Relaxed structures: Fm-3m NaCl(100) on Pnma Nd2S3(100)

4 cells of NaCl(100) on 1 of Nd2S3(100), with [011] along [010]; the film is strained by +3.0% and −0.5% in the plane and −0.3% along its normal. The learned potential PET-MAD placed the film on the substrate, for up to three pairs of terminations. DFT then relaxed up to 6 Å on each side of the interface, with the rest of the substrate held and the rest of the film rigid, and the same atoms of each slab alone.

The interface (28 Cl, 28 Na, 24 Nd and 36 S atoms), relaxed in r2SCAN+rVV10:
116
Lattice="4.0437 0 0 0 15.6202 0 0 0 56" pbc="T T F"
S 1.01 9.931 7.309
S 3.029 14.542 7.821
S 1.015 3.227 8.171
Nd 1.007 12.523 8.323
Nd 3.033 8.676 8.825
Nd 1.01 0.671 9.131
S 1.01 6.68 9.457
Nd 3.034 4.405 9.698
S 3.034 11.309 9.945
S 3.031 1.632 10.89
S 1.013 13.93 11.026
S 3.032 8.778 11.836
S 1.012 4.423 12.031
Nd 1.011 10.986 12.079
Nd 3.033 14.932 12.744
Nd 1.011 7.121 13.019
Nd 3.033 3.189 13.699
S 3.033 12.198 13.688
S 1.011 1.05 13.833
S 3.033 6.103 14.71
S 1.011 9.517 14.848
S 3.033 14.57 15.725
S 1.011 3.422 15.87
Nd 1.011 12.431 15.859
Nd 3.033 8.499 16.539
Nd 1.011 0.689 16.758
Nd 3.033 4.621 17.438
S 3.033 11.232 17.427
S 1.011 6.76 17.572
S 3.033 1.707 18.449
S 1.011 13.913 18.587
S 3.033 8.86 19.464
S 1.011 4.388 19.609
Nd 1.011 10.999 19.598
Nd 3.033 14.931 20.278
Nd 1.011 7.121 20.497
Nd 3.033 3.189 21.177
S 3.033 12.198 21.166
S 1.011 1.05 21.311
S 3.033 6.103 22.188
S 1.011 9.517 22.326
S 3.033 14.57 23.203
S 1.011 3.422 23.348
Nd 1.011 12.431 23.337
Nd 3.033 8.499 24.017
Nd 0.998 0.689 24.226
Nd 3.031 4.59 24.927
S 3.033 11.2 24.945
S 1.023 6.806 25.093
S 3.01 1.676 25.904
S 0.972 13.968 26.041
S 0.998 4.264 27
Nd 1.057 11.245 27.235
S 3.111 8.997 27.43
Nd 2.966 14.954 27.748
Nd 1.097 6.964 27.956
Nd 2.943 3.09 28.652
S 3.09 12.416 28.769
S 0.879 1.026 28.969
S 3.132 5.78 29.387
Cl 2.306 3.056 31.515
Na 3.901 12.77 31.756
Na 0.118 0.952 31.856
Cl 2.067 14.742 31.924
Na 3.774 5.381 32.027
Cl 1.778 10.886 31.973
Na 3.758 9.069 32.11
Cl 1.695 7.205 32.154
Cl 3.978 1.201 34.655
Na 1.935 3.103 34.73
Cl 3.91 5.038 34.726
Na 1.858 10.973 34.737
Cl 3.919 12.894 34.731
Na 1.926 14.79 34.692
Na 1.838 7.092 34.822
Cl 3.851 9.013 34.837
Na 3.91 1.177 37.524
Cl 1.888 3.13 37.524
Na 3.91 5.082 37.524
Cl 1.888 7.035 37.524
Na 3.91 8.988 37.524
Cl 1.888 10.94 37.524
Na 3.91 12.893 37.524
Cl 1.888 14.845 37.524
Cl 3.91 1.177 40.292
Na 1.888 3.13 40.292
Cl 3.91 5.082 40.292
Na 1.888 7.035 40.292
Cl 3.91 8.988 40.292
Na 1.888 10.94 40.292
Cl 3.91 12.893 40.292
Na 1.888 14.845 40.292
Na 3.91 1.177 43.06
Cl 1.888 3.13 43.06
Na 3.91 5.082 43.06
Cl 1.888 7.035 43.06
Na 3.91 8.988 43.06
Cl 1.888 10.94 43.06
Na 3.91 12.893 43.06
Cl 1.888 14.845 43.06
Cl 3.911 1.177 45.817
Na 1.899 3.136 45.847
Cl 3.911 5.082 45.817
Na 1.899 7.041 45.847
Cl 3.911 8.987 45.817
Na 1.899 10.946 45.847
Cl 3.911 12.892 45.817
Na 1.899 14.851 45.847
Na 3.913 1.177 48.544
Na 3.913 5.082 48.544
Na 3.913 8.987 48.544
Na 3.913 12.892 48.544
Cl 1.89 3.127 48.647
Cl 1.89 7.033 48.647
Cl 1.89 10.938 48.647
Cl 1.89 14.843 48.647

The strained slab of Fm-3m NaCl(100) alone (28 Cl and 28 Na atoms), relaxed in r2SCAN+rVV10:
56
Lattice="4.0437 0 0 0 15.6202 0 0 0 30.24" pbc="T T F"
Cl 1.885 3.126 6.768
Cl 1.877 7.029 6.766
Cl 1.873 10.936 6.768
Cl 1.862 14.841 6.771
Na 3.909 1.173 6.873
Na 3.902 5.077 6.868
Na 3.899 8.979 6.871
Na 3.892 12.889 6.871
Cl 3.897 1.173 9.595
Na 1.877 3.124 9.558
Cl 3.899 5.077 9.594
Na 1.873 7.029 9.558
Cl 3.893 8.983 9.594
Na 1.88 10.935 9.557
Cl 3.896 12.888 9.596
Na 1.875 14.841 9.56
Na 3.896 1.176 12.351
Cl 1.875 3.129 12.351
Na 3.896 5.081 12.351
Cl 1.875 7.034 12.351
Na 3.896 8.986 12.351
Cl 1.875 10.939 12.351
Na 3.896 12.892 12.351
Cl 1.875 14.844 12.351
Cl 3.896 1.176 15.119
Na 1.875 3.129 15.119
Cl 3.896 5.081 15.119
Na 1.875 7.034 15.119
Cl 3.896 8.986 15.119
Na 1.875 10.939 15.119
Cl 3.896 12.892 15.119
Na 1.875 14.844 15.119
Na 3.896 1.176 17.887
Cl 1.875 3.129 17.887
Na 3.896 5.081 17.887
Cl 1.875 7.034 17.887
Na 3.896 8.986 17.887
Cl 1.875 10.939 17.887
Na 3.896 12.892 17.887
Cl 1.875 14.844 17.887
Cl 3.897 1.176 20.643
Cl 3.897 5.081 20.643
Cl 3.897 8.986 20.643
Cl 3.897 12.891 20.643
Na 1.885 3.135 20.674
Na 1.885 7.04 20.674
Na 1.885 10.945 20.674
Na 1.885 14.85 20.674
Na 3.899 1.176 23.371
Na 3.899 5.081 23.371
Na 3.899 8.986 23.371
Na 3.899 12.891 23.371
Cl 1.876 3.126 23.474
Cl 1.876 7.031 23.474
Cl 1.876 10.936 23.474
Cl 1.876 14.841 23.474
